Relaxed structures from a DFT study of these cases:
- the reaction PhSH → S* + C6H5* + H* (in which further bonds part too; PhSH = benzenethiol) on bare W(110)
- the reaction PhSH → SPh* + H* (by S-H scission; PhSH = benzenethiol) on bare W(110)
- benzenethiol adsorbed on bare W(110)

They can include metastable forms and reference structures, such as a clean host or a free molecule. Learned potentials proposed many of the starting structures, and made any amorphous part.

A slab (C6H6SW64), relaxed in r2SCAN+rVV10 with the first 32 atoms held:
77
Lattice="10.9511 0 0 -3.6504 10.3248 0 0 0 27.5" pbc="T T F"
W 0.913 1.291 6
W 3.65 1.291 6
W 6.388 1.291 6
W 9.126 1.291 6
W 0 3.872 6
W 2.738 3.872 6
W 5.476 3.872 6
W 8.213 3.872 6
W -0.913 6.453 6
W 1.825 6.453 6
W 4.563 6.453 6
W 7.301 6.453 6
W -1.825 9.034 6
W 0.913 9.034 6
W 3.65 9.034 6
W 6.388 9.034 6
W 0 0 8.235
W 2.738 0 8.235
W 5.476 0 8.235
W 8.213 0 8.235
W -0.913 2.581 8.235
W 1.825 2.581 8.235
W 4.563 2.581 8.235
W 7.301 2.581 8.235
W -1.825 5.162 8.235
W 0.913 5.162 8.235
W 3.65 5.162 8.235
W 6.388 5.162 8.235
W -2.738 7.744 8.235
W 0 7.744 8.235
W 2.738 7.744 8.235
W 5.476 7.744 8.235
W 0.913 1.278 10.479
W 3.646 1.288 10.492
W 6.391 1.285 10.472
W 9.129 1.288 10.479
W 0.001 3.859 10.48
W 2.721 3.861 10.468
W 5.468 3.87 10.474
W 8.202 3.88 10.476
W -0.907 6.451 10.468
W 1.835 6.455 10.475
W 4.59 6.462 10.47
W 7.3 6.469 10.471
W -1.821 9.033 10.484
W 0.916 9.035 10.472
W 3.666 9.032 10.49
W 6.395 9.043 10.469
W 4.625 2.56 12.64
W 7.336 2.553 12.633
W 10.038 2.571 12.637
W -1.82 5.152 12.63
W 3.667 5.157 12.618
W -2.73 7.732 12.622
W 0.005 7.738 12.643
W 2.684 7.737 12.645
W -3.648 10.317 12.633
W 1.835 10.315 12.647
W 4.563 10.317 12.646
W 2.746 0.008 12.651
W 1.856 2.587 12.703
W 0.838 5.184 12.672
W 5.478 7.726 12.747
W 6.436 5.145 12.777
S 1.945 4.247 14.598
C 3.571 6.557 14.599
C 4.726 4.365 14.66
C 3.492 5.109 14.808
H 4.684 3.294 14.924
C 6.019 5.021 14.916
C 6.037 6.473 14.928
H 2.654 7.122 14.861
C 4.837 7.26 14.877
H 6.92 6.936 15.354
H 6.757 4.492 15.507
H 4.789 8.157 15.484
H 1.4 4.177 15.872

A slab (C6H6SW64), relaxed in r2SCAN+rVV10 with the first 32 atoms held:
77
Lattice="10.9511 0 0 -3.6504 10.3248 0 0 0 27.5" pbc="T T F"
W 0.913 1.291 6
W 3.65 1.291 6
W 6.388 1.291 6
W 9.126 1.291 6
W 0 3.872 6
W 2.738 3.872 6
W 5.476 3.872 6
W 8.213 3.872 6
W -0.913 6.453 6
W 1.825 6.453 6
W 4.563 6.453 6
W 7.301 6.453 6
W -1.825 9.034 6
W 0.913 9.034 6
W 3.65 9.034 6
W 6.388 9.034 6
W 0 0 8.235
W 2.738 0 8.235
W 5.476 0 8.235
W 8.213 0 8.235
W -0.913 2.581 8.235
W 1.825 2.581 8.235
W 4.563 2.581 8.235
W 7.301 2.581 8.235
W -1.825 5.162 8.235
W 0.913 5.162 8.235
W 3.65 5.162 8.235
W 6.388 5.162 8.235
W -2.738 7.744 8.235
W 0 7.744 8.235
W 2.738 7.744 8.235
W 5.476 7.744 8.235
W 0.907 1.297 10.483
W 3.647 1.293 10.479
W 6.391 1.287 10.483
W 9.124 1.304 10.465
W -0.004 3.875 10.479
W 2.732 3.874 10.483
W 5.468 3.863 10.459
W 8.201 3.881 10.487
W 4.56 6.44 10.478
W -0.928 6.461 10.48
W 1.814 6.451 10.467
W 7.297 6.456 10.466
W -1.821 9.043 10.456
W 0.917 9.03 10.484
W 3.663 9.024 10.496
W 6.4 9.042 10.478
W 0.008 0.019 12.627
W 2.718 0.026 12.625
W 1.808 2.596 12.649
W 4.548 2.581 12.633
W 7.282 2.557 12.631
W 10.015 2.585 12.638
W 3.639 5.149 12.625
W -1.796 5.152 12.648
W 0.91 5.176 12.635
W -0.002 7.772 12.647
W 5.434 0.049 12.663
W 8.204 0.03 12.688
W 6.378 5.136 12.727
W 2.715 7.736 12.708
W 5.478 7.735 12.683
W -2.715 7.768 12.722
H 1.394 8.642 13.737
C 7.94 6.02 14.621
S 4.162 8.7 14.555
C 5.487 6.223 14.829
C 5.63 7.66 14.839
C 6.94 8.271 14.815
C 6.646 5.38 14.9
H 8.813 5.402 14.909
C 8.117 7.452 14.897
H 4.522 5.818 15.141
H 7.005 9.315 15.131
H 6.607 4.457 15.465
H -1.977 7.796 15.46

A slab (C6H6SW64), relaxed in r2SCAN+rVV10 with the first 32 atoms held:
77
Lattice="10.9511 0 0 -3.6504 10.3248 0 0 0 27.5" pbc="T T F"
W 0.913 1.291 6
W 3.65 1.291 6
W 6.388 1.291 6
W 9.126 1.291 6
W 0 3.872 6
W 2.738 3.872 6
W 5.476 3.872 6
W 8.213 3.872 6
W -0.913 6.453 6
W 1.825 6.453 6
W 4.563 6.453 6
W 7.301 6.453 6
W -1.825 9.034 6
W 0.913 9.034 6
W 3.65 9.034 6
W 6.388 9.034 6
W 0 0 8.235
W 2.738 0 8.235
W 5.476 0 8.235
W 8.213 0 8.235
W -0.913 2.581 8.235
W 1.825 2.581 8.235
W 4.563 2.581 8.235
W 7.301 2.581 8.235
W -1.825 5.162 8.235
W 0.913 5.162 8.235
W 3.65 5.162 8.235
W 6.388 5.162 8.235
W -2.738 7.744 8.235
W 0 7.744 8.235
W 2.738 7.744 8.235
W 5.476 7.744 8.235
W 0.914 1.274 10.475
W 3.639 1.294 10.47
W 6.376 1.299 10.482
W 9.12 1.293 10.471
W 0.015 3.863 10.485
W 2.751 3.868 10.477
W 5.468 3.89 10.474
W 8.212 3.873 10.47
W 1.834 6.448 10.476
W -0.911 6.452 10.471
W 4.565 6.468 10.472
W 7.303 6.452 10.484
W -1.833 9.023 10.462
W 0.902 9.04 10.478
W 3.647 9.037 10.47
W 6.383 9.039 10.485
W 8.202 0.016 12.642
W 10.938 0.007 12.632
W 7.307 2.593 12.634
W 10.004 2.59 12.631
W 0.884 5.181 12.628
W 6.399 5.166 12.621
W 9.121 5.165 12.647
W -2.735 7.745 12.625
W 0.005 7.731 12.629
W 2.731 7.769 12.629
W 5.476 7.755 12.635
W 4.568 2.564 12.719
W 3.641 5.187 12.707
W -0.924 10.311 12.72
W 1.864 10.305 12.651
W 1.776 2.586 12.763
C 4.342 0.833 14.601
C 1.887 1.017 14.835
C 3.055 0.181 14.877
H 5.222 0.219 14.887
C 4.515 2.264 14.893
C 1.975 2.474 14.937
C 3.312 3.043 14.86
H 0.951 0.587 15.19
S 3.399 4.807 15.155
H 5.383 2.605 15.444
H -0.619 9.574 15.427
H 1.229 2.993 15.526
H 4.631 4.786 15.73

A slab (C6H6SW64), relaxed in r2SCAN+rVV10 with the first 32 atoms held:
77
Lattice="10.9511 0 0 -3.6504 10.3248 0 0 0 27.5" pbc="T T F"
W 0.913 1.291 6
W 3.65 1.291 6
W 6.388 1.291 6
W 9.126 1.291 6
W 0 3.872 6
W 2.738 3.872 6
W 5.476 3.872 6
W 8.213 3.872 6
W -0.913 6.453 6
W 1.825 6.453 6
W 4.563 6.453 6
W 7.301 6.453 6
W -1.825 9.034 6
W 0.913 9.034 6
W 3.65 9.034 6
W 6.388 9.034 6
W 0 0 8.235
W 2.738 0 8.235
W 5.476 0 8.235
W 8.213 0 8.235
W -0.913 2.581 8.235
W 1.825 2.581 8.235
W 4.563 2.581 8.235
W 7.301 2.581 8.235
W -1.825 5.162 8.235
W 0.913 5.162 8.235
W 3.65 5.162 8.235
W 6.388 5.162 8.235
W -2.738 7.744 8.235
W 0 7.744 8.235
W 2.738 7.744 8.235
W 5.476 7.744 8.235
W 0.91 1.295 10.471
W 3.645 1.291 10.491
W 6.376 1.271 10.471
W 9.118 1.297 10.482
W -0.009 3.885 10.489
W 2.731 3.875 10.466
W 5.48 3.861 10.479
W 8.21 3.89 10.477
W 4.577 6.446 10.474
W -0.91 6.467 10.467
W 1.823 6.459 10.481
W 7.318 6.457 10.471
W -1.83 9.039 10.484
W 0.901 9.034 10.481
W 3.637 9.032 10.479
W 6.386 9.035 10.461
W 2.716 0.028 12.647
W 10.94 0.01 12.636
W -0.897 2.54 12.647
W 1.805 2.594 12.646
W 4.508 2.633 12.637
W 0.911 5.164 12.643
W 3.616 5.189 12.623
W 2.741 7.735 12.645
W -0.021 7.754 12.648
W 5.458 7.754 12.619
W 8.205 7.757 12.624
W 5.447 0.047 12.723
W 7.273 2.59 12.671
W 9.115 5.167 12.74
W 4.618 10.274 12.655
W 6.352 5.2 12.773
H 1.454 8.636 13.737
S 7.042 0.736 14.596
C 8.675 3.061 14.605
C 6.224 3.414 14.735
C 7.338 2.516 14.823
H 9.508 2.377 14.868
C 8.919 4.489 14.88
C 6.412 4.854 14.933
C 7.775 5.357 14.922
H 5.237 3.011 14.998
H 7.918 6.353 15.327
H -1.167 4.749 15.479
H 5.671 5.396 15.507

A slab (C6H6SW64), relaxed in r2SCAN+rVV10 with the first 32 atoms held:
77
Lattice="10.9511 0 0 -3.6504 10.3248 0 0 0 27.5" pbc="T T F"
W 0.913 1.291 6
W 3.65 1.291 6
W 6.388 1.291 6
W 9.126 1.291 6
W 0 3.872 6
W 2.738 3.872 6
W 5.476 3.872 6
W 8.213 3.872 6
W -0.913 6.453 6
W 1.825 6.453 6
W 4.563 6.453 6
W 7.301 6.453 6
W -1.825 9.034 6
W 0.913 9.034 6
W 3.65 9.034 6
W 6.388 9.034 6
W 0 0 8.235
W 2.738 0 8.235
W 5.476 0 8.235
W 8.213 0 8.235
W -0.913 2.581 8.235
W 1.825 2.581 8.235
W 4.563 2.581 8.235
W 7.301 2.581 8.235
W -1.825 5.162 8.235
W 0.913 5.162 8.235
W 3.65 5.162 8.235
W 6.388 5.162 8.235
W -2.738 7.744 8.235
W 0 7.744 8.235
W 2.738 7.744 8.235
W 5.476 7.744 8.235
W 0.915 1.284 10.485
W 3.648 1.272 10.463
W 6.38 1.295 10.487
W 9.126 1.291 10.484
W -0.007 3.862 10.459
W 2.722 3.856 10.464
W 5.466 3.878 10.483
W 8.207 3.878 10.487
W -0.899 6.445 10.491
W 1.826 6.453 10.461
W 4.573 6.473 10.464
W 7.317 6.462 10.462
W -1.818 9.029 10.481
W 0.925 9.024 10.491
W 3.657 9.044 10.459
W 6.395 9.034 10.485
W 2.761 0.005 12.637
W 5.498 0.022 12.644
W 8.223 -0.001 12.633
W -0.908 2.572 12.633
W 1.828 2.576 12.626
W 9.113 5.134 12.644
W 3.623 5.182 12.621
W 5.483 7.742 12.626
W 8.216 7.721 12.637
W -3.634 10.313 12.648
W 4.599 2.578 12.7
W 7.343 2.551 12.664
W 6.403 5.129 12.7
W 0.894 5.153 12.731
W -0.021 7.758 12.666
W 2.74 7.764 12.732
S 5.057 4.167 14.563
C 1.256 6.854 14.654
C 2.279 4.598 14.77
C 3.607 5.191 14.816
C 3.724 6.642 14.771
C 1.098 5.414 14.897
C 2.561 7.483 14.899
H 0.394 7.464 14.978
H 2.204 3.549 15.072
H 4.687 7.062 15.073
H 0.257 5.05 15.475
H 2.624 8.397 15.475
H 5.495 3.859 15.858

A slab (C6H6SW64), relaxed in r2SCAN+rVV10 with the first 32 atoms held:
77
Lattice="10.9511 0 0 -3.6504 10.3248 0 0 0 27.5" pbc="T T F"
W 0.913 1.291 6
W 3.65 1.291 6
W 6.388 1.291 6
W 9.126 1.291 6
W 0 3.872 6
W 2.738 3.872 6
W 5.476 3.872 6
W 8.213 3.872 6
W -0.913 6.453 6
W 1.825 6.453 6
W 4.563 6.453 6
W 7.301 6.453 6
W -1.825 9.034 6
W 0.913 9.034 6
W 3.65 9.034 6
W 6.388 9.034 6
W 0 0 8.235
W 2.738 0 8.235
W 5.476 0 8.235
W 8.213 0 8.235
W -0.913 2.581 8.235
W 1.825 2.581 8.235
W 4.563 2.581 8.235
W 7.301 2.581 8.235
W -1.825 5.162 8.235
W 0.913 5.162 8.235
W 3.65 5.162 8.235
W 6.388 5.162 8.235
W -2.738 7.744 8.235
W 0 7.744 8.235
W 2.738 7.744 8.235
W 5.476 7.744 8.235
W 3.634 1.269 10.448
W 0.906 1.296 10.477
W 6.37 1.285 10.471
W 9.099 1.31 10.494
W -0.002 3.871 10.469
W 2.738 3.858 10.466
W 5.47 3.854 10.487
W 8.204 3.881 10.485
W 1.846 6.439 10.49
W -0.9 6.45 10.468
W 4.577 6.451 10.497
W 7.308 6.476 10.457
W -1.822 9.032 10.481
W 0.924 9.018 10.49
W 3.662 9.021 10.487
W 6.397 9.058 10.451
W 2.723 0.018 12.618
W 8.2 0.015 12.636
W 10.939 0.004 12.631
W -0.906 2.577 12.64
W 1.807 2.581 12.614
W 0.923 5.136 12.634
W -1.765 5.178 12.625
W -2.723 7.776 12.603
W 1.838 10.291 12.635
W 4.555 2.571 12.672
W 3.678 5.093 12.724
W 6.495 5.226 12.664
W 0.008 7.728 12.671
W 2.73 7.692 12.714
W 5.493 7.813 12.678
W 7.26 2.584 12.85
H 1.431 8.607 13.785
C 5.082 5.259 14.539
S 4.192 6.929 14.626
C 5.475 2.769 14.739
C 4.483 3.903 14.666
C 7.372 4.351 14.866
C 6.478 5.465 14.86
C 6.915 2.983 14.977
H 8.39 4.562 15.196
H 6.82 6.418 15.237
H 5.08 1.901 15.262
H 3.641 3.788 15.343
H 7.433 2.325 15.665

A slab (C6H6SW64), relaxed in r2SCAN+rVV10 with the first 32 atoms held:
77
Lattice="10.9511 0 0 -3.6504 10.3248 0 0 0 27.5" pbc="T T F"
W 0.913 1.291 6
W 3.65 1.291 6
W 6.388 1.291 6
W 9.126 1.291 6
W 0 3.872 6
W 2.738 3.872 6
W 5.476 3.872 6
W 8.213 3.872 6
W -0.913 6.453 6
W 1.825 6.453 6
W 4.563 6.453 6
W 7.301 6.453 6
W -1.825 9.034 6
W 0.913 9.034 6
W 3.65 9.034 6
W 6.388 9.034 6
W 0 0 8.235
W 2.738 0 8.235
W 5.476 0 8.235
W 8.213 0 8.235
W -0.913 2.581 8.235
W 1.825 2.581 8.235
W 4.563 2.581 8.235
W 7.301 2.581 8.235
W -1.825 5.162 8.235
W 0.913 5.162 8.235
W 3.65 5.162 8.235
W 6.388 5.162 8.235
W -2.738 7.744 8.235
W 0 7.744 8.235
W 2.738 7.744 8.235
W 5.476 7.744 8.235
W 0.912 1.294 10.483
W 3.65 1.29 10.481
W 6.395 1.286 10.481
W 9.127 1.305 10.463
W -0.005 3.876 10.482
W 2.731 3.871 10.487
W 5.47 3.862 10.458
W 8.202 3.883 10.485
W 1.809 6.448 10.464
W 4.561 6.436 10.476
W -0.926 6.462 10.483
W 7.296 6.454 10.468
W -1.82 9.044 10.457
W 0.918 9.03 10.479
W 3.662 9.025 10.494
W 6.4 9.043 10.48
W 0.021 0.029 12.624
W 2.747 0.015 12.631
W 4.576 2.563 12.627
W 7.289 2.562 12.634
W 10.012 2.59 12.637
W 3.649 5.131 12.633
W 0.012 7.764 12.631
W 5.448 0.019 12.652
W 8.205 0.037 12.687
W 1.815 2.578 12.67
W -1.802 5.148 12.654
W 6.373 5.134 12.734
W 0.886 5.185 12.65
W 2.695 7.747 12.681
W 5.479 7.736 12.675
W -2.715 7.768 12.722
H 2.168 4.268 13.741
S 4.119 8.702 14.523
C 7.917 6.018 14.629
C 5.465 6.218 14.841
C 5.599 7.656 14.83
C 6.908 8.27 14.803
C 6.626 5.381 14.915
H 8.792 5.406 14.922
C 8.089 7.456 14.893
H 6.97 9.316 15.11
H 4.502 5.812 15.152
H 6.587 4.451 15.468
H -2.011 7.805 15.463

A slab (C6H6SW64), relaxed in r2SCAN+rVV10 with the first 32 atoms held:
77
Lattice="10.9511 0 0 -3.6504 10.3248 0 0 0 27.5" pbc="T T F"
W 0.913 1.291 6
W 3.65 1.291 6
W 6.388 1.291 6
W 9.126 1.291 6
W 0 3.872 6
W 2.738 3.872 6
W 5.476 3.872 6
W 8.213 3.872 6
W -0.913 6.453 6
W 1.825 6.453 6
W 4.563 6.453 6
W 7.301 6.453 6
W -1.825 9.034 6
W 0.913 9.034 6
W 3.65 9.034 6
W 6.388 9.034 6
W 0 0 8.235
W 2.738 0 8.235
W 5.476 0 8.235
W 8.213 0 8.235
W -0.913 2.581 8.235
W 1.825 2.581 8.235
W 4.563 2.581 8.235
W 7.301 2.581 8.235
W -1.825 5.162 8.235
W 0.913 5.162 8.235
W 3.65 5.162 8.235
W 6.388 5.162 8.235
W -2.738 7.744 8.235
W 0 7.744 8.235
W 2.738 7.744 8.235
W 5.476 7.744 8.235
W 9.11 1.277 10.44
W 0.898 1.295 10.489
W 3.634 1.296 10.486
W 6.382 1.288 10.47
W -0.013 3.877 10.488
W 2.697 3.863 10.458
W 5.452 3.871 10.461
W 8.205 3.881 10.493
W 4.583 6.435 10.489
W -0.904 6.45 10.492
W 1.846 6.464 10.462
W 7.308 6.467 10.498
W -1.807 9.035 10.471
W 0.918 9.036 10.481
W 3.671 9.016 10.494
W 6.404 9.032 10.461
W -0.001 0.028 12.594
W 2.733 0.024 12.638
W 8.245 0.014 12.627
W 4.51 2.584 12.602
W 7.256 2.563 12.633
W 0.019 7.772 12.64
W 9.987 2.524 12.657
W 1.81 2.583 12.686
W 3.628 5.126 12.677
W 6.444 5.116 12.731
W 9.126 5.142 12.722
W 0.949 5.233 12.66
W -2.678 7.765 12.652
W 2.742 7.779 12.653
W 1.828 10.322 12.668
W 5.508 7.804 12.781
H 6.966 0.889 13.742
C 4.792 5.763 14.32
S -0.165 3.996 14.381
C 4.511 7.16 14.713
C 6.934 7.411 14.673
C 5.999 5.147 14.888
C 7.164 5.955 14.889
H 7.786 8.059 14.945
C 5.634 7.983 15.016
H 3.505 7.436 15.058
H 5.966 4.172 15.355
H 8.062 5.649 15.421
H 5.55 8.956 15.484
